Relaxed crystal structures

Sr6ScCr(BO3)6 (R-3), relaxed in HSE06:
{"group": "R-3", "cell": {"a": 12.098, "c": 9.056}, "sites": [["Sr", "18f", 0.0408, 0.4713, 0.305], ["Sc", "3a", 0, 0, 0], ["Cr", "3b", 0, 0, 0.5], ["B", "18f", 0.0541, 0.188, 0.2367], ["O", "18f", 0.007, 0.2631, 0.1893], ["O", "18f", 0.0319, 0.8787, 0.1423], ["O", "18f", 0.0447, 0.1561, 0.3847]]}

Sr6YCr(BO3)6 (R-3), relaxed in HSE06:
{"group": "R-3", "cell": {"a": 12.231, "c": 9.138}, "sites": [["Sr", "18f", 0.043, 0.4703, 0.3054], ["Y", "3a", 0, 0, 0], ["Cr", "3b", 0, 0, 0.5], ["B", "18f", 0.0546, 0.1916, 0.2421], ["O", "18f", 0.0032, 0.2612, 0.1939], ["O", "18f", 0.0364, 0.8742, 0.1503], ["O", "18f", 0.0417, 0.1555, 0.3875]]}

Ba6YCr(BO3)6 (R-3), relaxed in HSE06:
{"group": "R-3", "cell": {"a": 12.805, "c": 9.324}, "sites": [["Ba", "18f", 0.0416, 0.4722, 0.3019], ["Y", "3a", 0, 0, 0], ["Cr", "3b", 0, 0, 0.5], ["B", "18f", 0.055, 0.1845, 0.2433], ["O", "18f", 0.0113, 0.2572, 0.1995], ["O", "18f", 0.0345, 0.8802, 0.15], ["O", "18f", 0.0421, 0.1483, 0.3856]]}

Ba6ScCr(BO3)6 (R-3), relaxed in HSE06:
{"group": "R-3", "cell": {"a": 12.702, "c": 9.224}, "sites": [["Ba", "18f", 0.0399, 0.472, 0.3022], ["Sc", "3a", 0, 0, 0], ["Cr", "3b", 0, 0, 0.5], ["B", "18f", 0.0532, 0.1807, 0.2379], ["O", "18f", 0.0125, 0.2573, 0.1953], ["O", "18f", 0.032, 0.8855, 0.1419], ["O", "18f", 0.0437, 0.1484, 0.3829]]}

Ca6ScCr(BO3)6 (R-3), relaxed in HSE06:
{"group": "R-3", "cell": {"a": 11.699, "c": 8.899}, "sites": [["Ca", "18f", 0.042, 0.466, 0.3101], ["Sc", "3a", 0, 0, 0], ["Cr", "3b", 0, 0, 0.5], ["B", "18f", 0.0502, 0.1943, 0.2377], ["O", "18f", -0.0092, 0.2628, 0.1935], ["O", "18f", 0.0418, 0.879, 0.1398], ["O", "18f", 0.0456, 0.1624, 0.3876]]}

Sr6LaCr(BO3)6 (R-3), relaxed in HSE06:
{"group": "R-3", "cell": {"a": 12.397, "c": 9.226}, "sites": [["Sr", "18f", 0.0461, 0.4677, 0.307], ["La", "3a", 0, 0, 0], ["Cr", "3b", 0, 0, 0.5], ["B", "18f", 0.0525, 0.1945, 0.2476], ["O", "18f", -0.0052, 0.2566, 0.2005], ["O", "18f", 0.0446, 0.8714, 0.1574], ["O", "18f", 0.0375, 0.1537, 0.3899]]}
